Relaxed surfaces of Cs2BaGa4Zn4Sb8O32 (P2)

Miller indices refer to the conventional cell with roughly a = 10.2 Å, b = 6.2 Å, c = 10.3 Å, beta = 90.2°. A slab's termination, or an adsorbate's site, needn't be the most stable one. Unless it was free, the lattice is the bulk crystal's, which may come from another functional.

A (11-1) slab (3 Ba, 6 Cs, 12 Ga, 96 O, 24 Sb and 12 Zn atoms), relaxed in r2SCAN with the first 73 atoms held:
153
Lattice="11.9564 0 0 3.2707 11.5471 0 0 0 31.732" pbc="T T F"
O 11.02 2.474 12.608
O 3.635 8.376 12.697
Sb 7.767 10.583 12.721
O 6.215 4.291 12.844
O 8.971 0.479 12.885
O 12.982 7.214 12.918
O 3.754 3.314 13.079
O 10.911 5.037 13.266
Ga 5.484 8.588 13.266
O 9.711 10.667 13.39
Sb 13.898 8.905 13.489
Sb 4.602 5.105 13.626
O 7.457 8.873 13.659
O 8.822 3.21 13.766
Zn 13.086 5.425 13.78
O 14.741 10.655 14.039
O 6.159 1.908 14.086
O 5.649 6.797 14.087
O 12.214 9.664 14.168
Sb 10.732 3.426 14.392
O 2.991 5.694 14.536
O 7.519 11.46 14.515
Zn 9.751 0.128 14.719
Cs 10.059 7.613 14.728
Zn 7.112 3.562 14.758
O 5.183 9.523 14.936
O 12.624 3.785 14.977
Sb 6.164 0.234 15.072
O 7.9 5.563 15.313
O 10.688 1.778 15.398
O 5.374 4.569 15.413
O 2.527 8.44 15.39
O 8.046 0.484 15.719
Zn 7.037 9.805 15.683
O 12.663 6.382 15.818
Sb 3.586 10.16 15.814
Cs 3.259 2.451 15.905
Sb 6.211 6.296 16.009
O 10.414 4.564 16.076
Ga 2.689 6.647 16.207
O 9.234 10.182 16.212
O 1.155 0.378 16.402
O 7.138 8.013 16.541
O 7.901 3.211 16.579
O 13.925 10.947 16.613
Sb 12.328 4.682 16.763
O 4.531 6.871 16.766
O 5.831 1.207 16.853
Ga 11.373 1.249 17.14
Ga 8.751 4.895 17.057
Ba 11.694 8.843 17.093
O 2.331 4.932 17.336
Sb 7.764 1.493 17.449
O 6.902 10.834 17.424
O 12.239 2.937 17.613
O 9.482 6.749 17.571
O 4.293 9.672 17.645
O 7.021 5.772 17.807
O 2.222 7.495 17.993
Ga 8.752 11.046 17.993
O 9.708 1.578 18.117
Sb 5.209 11.362 18.217
Sb 7.87 7.563 18.354
O 10.725 11.331 18.386
O 12.089 5.668 18.493
Zn 4.397 7.883 18.508
O 2.782 1.566 18.767
O 9.427 4.366 18.814
O 8.916 9.255 18.814
O 0.254 0.575 18.895
Sb 2.043 5.883 19.12
O 7.516 2.371 19.243
O 6.258 8.152 19.264
O 9.78 4.934 8.102
O 8.051 2.415 8.46
Cs 6.293 4.739 8.573
O 5.678 0.931 8.976
Zn 9.715 3.121 9.171
Sb 10.212 6.362 9.199
O 11.239 8.018 9.164
O 6.251 11.008 9.386
O 4.482 8.767 9.623
Sb 7.403 1.083 9.705
O 11.462 3.323 9.835
O 8.65 7.189 9.808
Zn 3.977 1.082 9.947
O 13.898 7.122 10.127
Zn 9.731 9.152 10.199
O 9.372 1.302 10.321
O 2.35 2.296 10.274
Sb 6.073 9.425 10.413
Cs 0.148 0.259 10.539
O 10.776 10.846 10.506
O 4.755 3.163 10.641
O 11.267 5.994 10.789
Zn 3.7 7.478 10.902
Sb 12.39 7.721 11.047
O 8.039 9.625 10.984
O 9.268 3.961 11.104
Sb 2.996 3.755 11.305
O 7.167 2.097 11.41
Ga 11.416 4.147 11.493
O 6.004 7.759 11.518
O 13.18 9.516 11.672
O 3.853 5.568 11.765
O 10.771 8.553 11.813
O 4.642 0.763 11.858
O 1.304 4.374 12.006
Sb 9.08 2.223 12.05
O 5.805 10.34 12.188
Ga 5.507 2.433 12.335
Ba 8.026 6.158 12.313
Ga 11.43 10.367 12.388
Zn 1.081 2.575 19.357
Zn 10.328 6.032 19.488
Cs 13.376 10.077 19.624
O 3.969 6.265 19.673
O 5.185 0.458 19.808
Sb 9.446 2.701 19.769
O 2.027 4.196 20.044
O 11.101 7.994 19.99
O 5.801 10.86 20.14
O 8.586 7.038 20.157
O 11.407 2.891 20.372
Sb 3.54 1.153 20.53
Zn 6.983 0.812 20.643
O 9.498 1.062 20.812
O 13.698 6.948 20.803
Sb 9.395 8.785 20.804
O 3.905 8.949 20.893
Ga 6.064 8.936 20.937
O 4.181 2.791 21.336
O 10.504 10.424 21.291
Cs 6.524 4.623 21.368
O 1.924 1.632 21.459
O 9.267 3.708 21.493
O 11.169 5.663 21.468
Sb 3.766 7.066 21.466
O 7.74 9.442 21.54
Ga 11.936 7.372 21.603
Ga 2.633 3.842 21.794
Ba 11.941 0.132 21.956
O 5.576 7.42 22.027
Sb 11.216 3.827 22.077
O 7.239 1.689 22.359
O 3.513 5.432 22.416
O 10.219 8.128 22.478
Ga 9.013 1.58 22.604
O 12.766 8.727 22.562
O 12.994 3.902 22.772
Sb 11.348 9.954 23.097
O 10.655 2.354 23.224
O 12.712 11.387 23.208

A (12-1) slab (4 Ba, 8 Cs, 16 Ga, 128 O, 32 Sb and 16 Zn atoms), relaxed in r2SCAN with the first 84 atoms held:
204
Lattice="14.4492 0 0 -0.0745 15.7479 0 0 0 29.532" pbc="T T F"
O 2.613 6.608 12.506
O 9.925 14.426 12.544
Sb 3.474 2.415 12.625
Sb 10.706 10.301 12.616
O 7.58 6.166 12.708
O 0.346 14.011 12.7
O 5.151 13.967 12.737
O 12.336 5.949 12.786
O 9.795 1.468 12.898
O 4.654 0.917 13.137
Ga 1.349 5.235 13.102
Cs 7.187 9.108 13.113
O 2.512 9.443 13.127
Zn 8.616 13.026 13.144
Zn 12.946 13.08 13.121
Ga 5.838 5.119 13.153
O 11.863 8.889 13.367
O 9.3 4.4 13.456
O 1.962 12.139 13.527
O 6.766 12.082 13.534
Sb 10.976 0.07 13.639
O 14.057 4.194 13.561
Sb 3.669 7.928 13.642
O 4.575 3.744 13.745
O 11.637 11.685 13.73
O 2.693 14.921 13.927
Zn 10.793 3.194 13.981
Ga 3.492 10.988 14.022
O 5.01 6.605 14.116
O 0.307 6.701 14.103
O 9.94 7.121 14.081
O 7.491 14.608 14.224
O 12.191 14.538 14.291
O 2.624 2.19 14.435
O 9.728 10.071 14.41
Sb 8.5 5.896 14.526
Sb 1.223 13.805 14.496
Cs 7.225 1.857 14.554
Sb 13.136 5.704 14.609
Ba -0.037 9.732 14.556
Sb 5.889 13.532 14.614
O 11.826 1.542 14.716
O 4.647 9.393 14.703
O 2.178 4.92 14.845
O 6.881 4.844 14.906
O 4.42 12.353 15.037
O 14.071 12.783 15.013
O 9.371 12.88 15.007
Zn 3.656 0.523 15.136
Ga 10.883 8.482 15.106
O 11.696 4.54 15.197
O 2.738 7.792 15.413
O 9.8 15.723 15.375
Sb 3.518 3.668 15.484
Sb 10.661 11.529 15.494
O 12.413 7.333 15.605
O 7.608 7.377 15.569
O 0.318 15.28 15.577
O 5.074 15.063 15.655
O 2.533 10.583 15.767
Cs 0 2.474 15.981
O 9.774 2.809 15.996
Zn 1.428 6.393 16.012
Zn 5.759 6.446 15.989
O 11.841 10.031 16.005
Ga 13.026 14.233 16.021
Ga 8.536 14.35 15.971
O 4.675 2.255 16.235
O 2.038 13.514 16.325
O 14.028 5.449 16.403
O 9.224 5.505 16.396
O 6.795 13.309 16.429
Sb 10.931 1.294 16.51
Sb 3.714 9.184 16.508
O 4.449 5.051 16.598
O 11.762 12.859 16.613
O 9.954 8.287 16.795
Zn 3.531 12.308 16.849
O 2.753 0.488 16.95
Ga 10.754 4.355 16.89
O 7.569 0.068 16.971
O 12.197 15.719 16.985
O 0.303 7.974 17.092
O 5.004 7.904 17.159
O 1.941 11.751 7.253
O 2.826 15.515 8.679
O 11.475 8.147 8.786
Sb 1.024 11.677 8.799
O 13.762 10.861 9.03
O 2.642 2.785 9.138
Cs 14.4 7.641 9.059
O 9.225 10.594 9.129
O 11.939 14.801 9.114
Zn 3.85 14.082 9.525
Cs 14.309 0.424 9.749
O 2.65 5.537 9.658
Sb 10.484 9.363 9.689
Sb 3.421 1.173 9.843
O 9.649 13.3 9.784
O 2.844 8.419 9.926
O 5.003 12.723 9.933
O 0.389 13.149 9.909
Zn 4.028 4.175 10.031
O 9.807 0.441 10.221
Zn 1.314 4.075 10.233
O 13.934 3.336 10.332
O 2.065 11.218 10.422
Ga 8.529 11.956 10.381
Ga 13.047 11.79 10.514
O 4.698 15.67 10.539
Sb 10.818 14.576 10.634
O 9.093 3.019 10.721
O 6.949 10.976 10.736
Sb 3.544 6.882 10.769
O 11.716 10.462 10.841
O 4.546 2.556 10.918
O 9.756 5.84 10.947
O 4.947 5.59 11.076
Ga 10.501 1.871 11.216
Zn 3.379 9.86 11.191
O 2.73 13.872 11.245
Ba 7.389 0.256 11.343
O 12.175 13.211 11.277
O 7.481 13.439 11.324
O 0.301 5.557 11.424
O 9.916 8.758 11.472
O 2.463 1.005 11.572
Sb 8.519 4.593 11.649
Sb 5.855 12.319 11.61
Sb 1.314 12.645 11.672
O 11.879 0.325 11.838
Sb 13.214 4.374 11.765
O 4.577 8.206 11.906
O 11.657 3.267 12.04
O 6.789 3.836 12.033
O 9.355 11.495 12.049
O 14.194 11.471 11.983
O 2.232 3.808 12.093
Zn 10.645 6.967 12.249
O 4.386 11.166 12.291
Ga 3.703 15.113 12.323
O 2.508 3.444 17.228
O 9.858 11.358 17.337
Sb 8.445 7.201 17.367
Sb 5.882 14.813 17.438
Sb 13.122 6.864 17.451
Cs 0.056 10.946 17.532
Sb 1.23 14.958 17.518
O 11.863 2.848 17.61
O 4.339 10.706 17.707
O 14.058 13.853 17.718
Ga 3.717 1.83 17.823
O 6.855 6.137 17.842
O 9.39 14.094 17.837
O 11.604 5.672 17.914
Zn 10.876 9.668 17.854
Ba 6.981 3.476 18.009
O 4.469 13.633 17.995
O 2.019 6.068 18.059
O 2.574 8.923 18.209
Sb 3.503 4.881 18.336
O 5.143 0.671 18.446
O 10.041 1.197 18.354
O 7.618 8.701 18.387
O 0.384 0.573 18.508
O 12.383 8.418 18.467
Sb 10.827 12.853 18.477
Ga 1.214 7.673 18.746
Zn 8.494 15.627 18.743
Zn 13 15.582 18.817
O 4.281 3.214 19.031
Ga 5.605 7.471 19.003
O 12.1 11.354 18.969
Cs 7.21 11.596 19.04
O 1.959 14.014 19.141
O 13.955 6.503 19.178
O 9.227 6.746 19.223
O 6.719 14.577 19.282
Sb 11.175 2.396 19.404
O 4.49 6.006 19.465
Sb 3.468 10.364 19.492
O 11.939 14.107 19.47
O 10.029 9.305 19.649
O 10.206 3.964 19.703
Ga 3.684 13.614 19.706
O 7.593 1.343 19.752
Zn 10.908 5.882 19.755
O 1.769 11.074 19.843
O 4.675 9.009 20.052
O 12.412 1.326 20.223
Sb 8.401 8.318 20.203
O 9.979 12.184 20.169
Ba 14.224 12.828 20.221
Sb 5.939 0.327 20.308
Sb 13.07 8.11 20.313
O 0.502 8.547 20.276
O 4.299 11.954 20.257
Ga 11.026 10.663 20.391
O 6.741 7.34 20.485
O 4.324 14.936 20.806
O 11.887 6.841 21.065
O 12.462 9.745 21.179
O 8.348 9.2 21.824
Cs 5.703 8.699 22.797

A (121) slab (4 Ba, 8 Cs, 16 Ga, 128 O, 32 Sb and 16 Zn atoms), relaxed in r2SCAN with the first 86 atoms held:
204
Lattice="14.4545 0 0 0.0745 15.7429 0 0 0 29.5123" pbc="T T F"
O 9.83 7.62 12.394
O 2.616 15.473 12.422
Sb 8.539 3.396 12.532
Sb 1.334 11.31 12.518
Sb 13.18 3.235 12.602
Ba 0.037 7.248 12.56
Sb 6.005 11.067 12.623
Cs 7.302 15.119 12.558
O 4.699 6.872 12.717
O 11.987 14.777 12.723
O 9.494 10.366 12.826
O 14.205 10.184 12.869
O 11.77 1.976 13.049
O 2.222 2.549 12.989
O 6.939 2.393 13.107
Zn 10.841 5.925 13.145
Ga 3.745 13.867 13.109
O 4.565 9.926 13.215
O 2.645 5.405 13.369
O 10.061 13.201 13.389
Sb 3.516 1.191 13.492
Sb 10.736 9.043 13.485
O 7.621 4.915 13.57
O 0.414 12.719 13.622
O 5.235 12.699 13.612
O 12.357 4.718 13.673
O 9.831 0.278 13.811
O 2.659 8.196 13.927
Ga 5.88 3.866 14.032
Ga 1.385 4.006 13.972
Zn 8.738 11.839 13.982
Zn 13.055 11.772 14.011
Cs 0.075 15.736 13.985
O 4.698 15.415 14.074
O 11.87 7.595 14.186
O 9.362 3.161 14.346
O 14.098 2.951 14.42
O 2.104 10.913 14.384
O 6.925 10.907 14.405
Sb 3.793 6.694 14.502
Sb 11.013 14.557 14.52
O 4.62 2.469 14.639
O 11.733 10.407 14.598
O 2.759 13.696 14.789
Zn 10.878 1.95 14.864
O 0.324 5.463 14.911
Ga 3.594 9.747 14.891
O 5.036 5.308 15.014
O 9.964 5.892 14.96
O 7.59 13.453 15.132
O 12.307 13.26 15.166
O 2.565 0.99 15.262
O 9.806 8.842 15.291
Ba 7.227 0.617 15.428
Sb 8.524 4.679 15.387
Cs 14.492 8.488 15.426
Sb 1.349 12.508 15.401
Sb 13.195 4.437 15.491
Sb 5.99 12.348 15.47
O 11.889 0.242 15.586
O 4.723 8.147 15.592
O 6.94 3.554 15.737
O 2.229 3.735 15.695
O 4.58 11.088 15.917
O 9.486 11.662 15.857
Ga 10.935 7.236 15.977
O 14.203 11.505 15.975
Zn 3.651 15.037 16.013
O 11.755 3.295 16.083
O 9.909 14.518 16.238
O 2.796 6.571 16.257
Sb 3.472 2.413 16.354
Sb 10.78 10.303 16.36
O 0.431 14.028 16.438
O 7.604 6.088 16.49
O 12.425 6.068 16.48
O 5.167 13.83 16.541
O 2.641 9.391 16.68
O 9.849 1.565 16.795
Ga 8.649 13.119 16.84
Zn 5.791 5.141 16.879
Zn 1.474 5.208 16.85
O 11.888 8.784 16.942
Cs 7.265 9.106 16.854
Ga 13.144 12.979 16.9
O 4.606 0.965 17.055
O 5.343 10.251 7.918
O 3.076 6.089 8.129
Cs 14.344 5.926 8.303
O 13.991 2.967 8.536
O 1.844 8.586 8.765
O 11.083 3.696 8.945
Sb 3.855 4.409 8.875
O 2.413 11.502 8.903
O 4.97 2.872 9.185
Ga 3.273 7.547 9.331
Ba 8.057 13.605 9.391
O 7.632 11.067 9.471
Sb 8.595 1.911 9.646
Sb 12.576 2.577 9.639
O 9.88 6.468 9.583
Sb 5.914 10.115 9.64
Sb 1.296 10.186 9.65
O 7.425 0.433 9.828
O 2.029 1.327 9.836
O 13.907 9.555 9.822
O 9.617 9.309 10.008
O 4.825 5.62 10.061
O 4.598 8.608 10.143
O 11.569 1.059 10.163
Ga 10.871 5.006 10.238
Zn 3.442 12.437 10.191
O 4.158 14.337 10.189
O 2.677 4.184 10.479
O 9.945 12.169 10.517
Sb 3.267 0.217 10.603
Sb 10.674 7.888 10.619
O 7.587 3.404 10.693
O 5.084 11.514 10.823
O 0.421 11.697 10.819
O 12.106 6.608 10.876
O 10.075 14.846 10.939
Zn 5.726 2.828 11.035
O 12.398 4.021 11.007
O 2.57 6.934 11.011
Ga 8.736 10.704 11.019
Zn 1.307 2.837 11.072
Cs 7.27 6.709 11.098
O 13.962 2.001 11.27
Ga 13.191 10.52 11.272
O 2.13 9.827 11.446
O 6.798 9.622 11.457
O 9.352 1.825 11.574
O 4.525 1.26 11.684
Sb 3.715 5.465 11.705
Sb 10.949 13.31 11.67
O 11.871 9.207 11.772
Ga 10.858 0.659 11.94
O 9.863 4.687 11.861
Zn 3.72 8.592 12.024
O 12.392 12.075 11.977
O 7.597 12.097 12.076
O 2.79 12.613 12.063
O 4.948 4.084 12.332
O 0.383 4.321 12.292
O 9.359 4.333 17.197
O 6.934 12.055 17.226
Sb 10.979 0.086 17.343
O 14.129 4.269 17.254
O 2.241 12.32 17.258
O 4.569 3.665 17.479
Sb 3.672 7.964 17.527
O 11.923 11.537 17.481
Ga 10.768 3.182 17.684
O 9.869 7.135 17.659
O 0.32 6.836 17.796
Zn 3.962 11.01 17.816
O 12.216 14.357 17.915
O 7.619 14.465 17.875
O 2.752 14.99 17.897
O 4.864 6.499 18.022
O 9.816 10.078 18.094
O 2.629 2.167 18.164
Sb 1.264 13.789 18.24
Sb 5.949 13.595 18.331
O 12.105 1.415 18.371
Sb 13.2 5.745 18.407
Sb 8.549 5.852 18.385
O 4.687 9.335 18.386
O 14.178 12.586 18.585
Ga 3.843 0.481 18.723
O 6.988 4.641 18.657
O 2.226 4.826 18.738
Ba 14.03 9.455 18.745
O 11.887 4.364 18.795
Zn 10.909 8.285 18.841
O 9.519 12.732 18.752
O 4.753 12.329 19.032
O 9.924 0.015 19.087
O 2.482 7.786 19.14
Sb 3.646 3.676 19.227
O 12.495 7.313 19.249
Sb 10.863 11.395 19.183
Cs 7.226 1.768 19.271
Ga 1.377 6.381 19.324
O 5.296 15.123 19.299
O 9.928 2.653 19.387
O 7.355 7.119 19.351
Ga 5.918 5.972 19.465
O 0.546 14.861 19.634
Zn 13.177 14.125 19.791
O 11.669 9.865 19.948
Zn 10.456 14.117 19.889
Cs 0.162 2.413 19.979
O 14.377 5.489 20.007
O 9.528 5.554 20.014
Sb 11.185 1.346 20.123
O 4.319 1.775 20.114
O 4.727 4.821 20.31
O 11.703 12.721 20.33
Zn 10.743 4.223 20.431
O 3.132 2.509 20.735
O 11.959 15.453 20.834
O 11.693 2.719 21.33

A (110) slab (2 Ba, 4 Cs, 8 Ga, 64 O, 16 Sb and 8 Zn atoms), relaxed in r2SCAN with the first 42 atoms held:
102
Lattice="10.1926 0 0 0.0038 12.0014 0 0 0 27.8366" pbc="T T F"
O 0.38 5.794 11.816
O 3.087 5.802 11.865
Zn 8.646 2.273 12.03
O 2.057 8.241 12.048
Zn 6.648 8.269 12.043
O 4.645 8.148 12.123
O 8.676 7.756 12.337
O 3.466 10.733 12.476
O 1.524 0.956 12.847
O 6.735 10.113 12.854
O 5.511 0.718 12.981
Ga 3.558 0.583 13.066
O 8.092 0.569 13.092
Ga 1.642 6.502 13.118
Sb 3.359 9.043 13.402
Sb 1.562 2.91 13.484
O 9.817 3.039 13.497
O 7.11 3.079 13.526
O 3.496 2.566 13.613
O 8.364 5.555 13.699
Ba 5.098 5.183 13.912
O 1.832 4.823 14.145
O 6.716 7.816 14.217
O 0.385 7.32 14.345
O 3.073 7.313 14.311
Sb 8.655 7.498 14.33
Sb 6.795 1.352 14.429
Ga 8.555 3.873 14.722
O 2.104 9.819 14.77
Ga 6.638 9.79 14.77
O 4.686 9.653 14.852
O 3.447 0.258 14.991
O 8.672 9.425 15.002
Cs 0.004 11.993 15.239
O 6.75 11.65 15.362
O 1.521 2.605 15.48
O 5.552 2.236 15.731
Zn 3.549 2.109 15.801
O 8.14 2.126 15.779
Zn 1.55 8.096 15.799
O 7.124 4.563 15.989
O 9.812 4.59 16.011
O 7.852 11.641 8.188
O 8.229 2.609 8.334
O 7.022 5.087 8.402
O 7.134 8.463 8.847
O 0.364 4.247 8.88
Sb 8.692 4.348 9.021
Sb 7.07 10.273 9.246
Ga 8.386 1.101 9.304
Cs 0.355 8.895 9.335
O 2.087 6.564 9.527
O 4.86 6.649 9.542
Ga 6.67 6.6 9.467
O 3.384 9.096 9.703
O 8.761 6.329 9.766
O 1.617 11.603 9.829
Cs 4.928 3.427 10.046
O 5.597 10.953 10.307
Zn 1.438 4.983 10.364
O 9.797 1.396 10.546
Zn 3.379 10.825 10.474
Sb 3.435 7.393 10.629
O 7.125 1.265 10.677
O 8.196 10.653 10.742
Sb 1.525 1.173 10.867
O 8.392 4.025 10.985
O 3.474 0.954 11.091
O 1.64 3.135 11.401
O 6.735 6.296 11.408
Sb 8.658 5.888 11.703
Sb 6.837 11.719 11.829
Sb 1.528 4.493 16.112
Sb 3.447 10.639 16.071
O 3.482 4.347 16.256
O 8.544 7.213 16.426
O 6.662 9.317 16.718
O 1.667 6.397 16.784
Cs 5.292 6.825 16.881
Sb 8.59 9.158 16.981
Sb 6.784 2.987 17.239
O 3.112 9.007 17.173
O 0.346 9.074 17.181
O 2.112 11.467 17.391
Zn 6.803 11.634 17.387
Zn 8.742 5.359 17.466
O 4.698 11.326 17.499
O 3.324 2.043 17.811
O 8.484 10.732 18.015
Ga 3.624 3.947 18.144
O 1.57 4.169 18.094
O 6.617 1.331 18.207
O 5.431 4.008 18.231
O 8.176 3.762 18.314
Ga 1.698 9.62 18.345
Sb 1.45 6.137 18.718
Sb 3.421 0.273 18.751
O 9.782 6.144 18.947
O 3.288 5.69 19.222
O 1.753 7.949 19.383
O 2.71 10.419 19.693
Ba 4.113 8.359 19.853

A (111) slab (3 Ba, 6 Cs, 12 Ga, 96 O, 24 Sb and 12 Zn atoms), relaxed in r2SCAN with the first 69 atoms held:
153
Lattice="11.9564 0 0 -3.2642 11.549 0 0 0 31.4172" pbc="T T F"
O 2.988 10.203 12.516
O -2.104 7.465 12.589
Sb 2.952 2.123 12.67
O 9.261 2.437 12.917
O 10.976 0.313 12.988
O 0.28 6.101 13.007
O 4.813 8.011 12.966
Zn 5.473 0.357 13.282
O 2.245 3.903 13.322
O 7.327 6.812 13.346
Sb 2.899 8.505 13.457
Sb 9.06 0.585 13.571
O 9.579 5.1 13.652
O 4.569 2.326 13.774
Ga 6.476 8.624 13.8
O 0.94 8.83 13.99
O 7.178 0.971 14.148
O -0.364 3.055 14.146
O 2.564 6.755 14.306
Sb 9.016 6.96 14.345
O 5.801 10.366 14.376
O 2.113 1.591 14.452
Ga 9.743 3.399 14.646
Cs 5.168 5.156 14.688
Ga 0.582 6.921 14.746
O 8.206 8.734 14.948
Sb 1.329 3.4 15.034
O 1.271 11.514 15.023
O 7.77 3.557 15.105
O -1.26 7.251 15.25
O 3.138 9.356 15.257
O 9.393 1.484 15.391
Ga 3.851 1.695 15.589
O 5.745 7.98 15.613
O 0.743 5.223 15.745
Sb 1.227 9.745 15.794
Cs -3.256 11.542 15.864
Sb 7.46 1.808 15.967
O 3.013 3.519 16.045
O 8.089 6.411 16.057
Zn 4.848 9.966 16.115
O 5.516 2.307 16.42
O 10.044 4.229 16.371
O -0.664 10.017 16.424
O 1.049 7.897 16.466
Sb 7.357 8.153 16.729
O 0.486 2.845 16.783
O 7.322 0.109 16.874
Zn 8.19 4.679 17.031
Ba 3.533 6.386 17.053
Zn -1.127 8.096 17.079
O 2.985 1.113 17.243
O 6.585 9.924 17.316
Sb -0.315 4.582 17.397
O 5.993 4.896 17.644
O 7.708 2.773 17.715
O 8.969 8.56 17.734
O 1.545 10.47 17.693
Zn 2.206 2.816 18.008
O -1.022 6.362 18.049
O 4.059 9.271 18.072
Sb -0.368 10.965 18.184
Sb 5.792 3.044 18.298
O 6.311 7.559 18.378
O 1.302 4.785 18.5
Ga 3.209 11.083 18.526
O -2.328 11.29 18.717
O 3.911 3.43 18.875
O 8.325 5.514 18.873
Cs 10.107 1.797 7.719
O -2.386 11.323 8.22
O 8.018 5.516 8.318
O -1.138 4.767 8.374
Sb 6.113 5.956 8.565
O 9.648 7.979 8.752
O 0.725 2.767 8.878
Sb 9.033 9.729 9.043
Ga 9.594 6.021 9.086
O 3.044 0.809 9.323
O 4.013 6.399 9.339
O 5.579 4.241 9.382
O 7.166 9.944 9.418
Sb 0.254 4.435 9.685
O 2.313 10.951 9.689
Ga 1.2 1.171 9.758
Ga 3.912 4.598 10.213
O 4.511 9.148 10.237
O -0.454 6.269 10.314
Sb 4.624 0.935 10.369
O 11.23 0.96 10.371
O 1.999 4.826 10.392
O 6.364 6.921 10.373
O 8.989 5.656 10.882
Cs 0.171 9.072 10.912
O -2.559 10.242 10.861
Ga 3.782 10.705 10.896
O 4.001 2.818 11.047
Sb 4.474 7.397 10.985
O 6.333 1.243 11.283
O -0.731 3.923 11.321
Sb 7.454 10.848 11.255
Zn 7.926 7.332 11.511
O 1.386 1.79 11.604
O 5.505 11.406 11.629
O 2.575 7.602 11.704
O 4.308 5.545 11.804
Ba 7.052 3.664 12.009
Sb -1.326 5.726 12.029
O 3.777 0.371 12.062
O 7.263 9.138 12.132
Zn -0.493 2.183 12.286
Zn 2.188 5.675 12.398
O -0.722 9.222 19.014
O 5.784 1.247 19.088
Sb 5.74 9.389 19.069
O 10.804 4.063 19.199
Ga 6.491 5.782 19.364
Ga 9.218 9.396 19.413
Cs 1.933 7.626 19.625
O 4.976 11.203 19.621
Sb 10.021 5.831 19.718
O 1.24 2.408 19.793
O 4.574 6.035 19.757
O 7.41 9.704 19.984
O 3.105 0.239 20.078
O 6.16 3.924 20.094
Ga 0.734 4.194 20.411
O 9.469 7.716 20.387
O 2.514 10.388 20.359
Sb 1.119 0.63 20.489
O -0.28 6.198 20.725
Sb 4.159 4.289 20.788
O 4.78 8.83 20.818
Zn 4.949 1.056 20.889
O 2.342 4.895 20.979
O 6.888 6.717 21.087
Cs 8.99 2.41 21.229
O -2.215 10.293 21.152
Sb 4.16 10.76 21.395
O 11.488 0.782 21.502
O 9.155 5.346 21.486
Zn 5.01 7.046 21.509
O 4.054 2.564 21.611
Ba -0.339 8.913 21.785
Zn 7.523 10.463 21.892
O -0.218 3.893 22.002
Sb 8.49 7.2 22.048
O 6.435 0.654 22.133
O 4.67 5.402 22.327
Zn -1 5.454 22.516
O 5.702 10.937 22.46
O 7.86 8.763 22.854
O -1.811 7.082 23.134
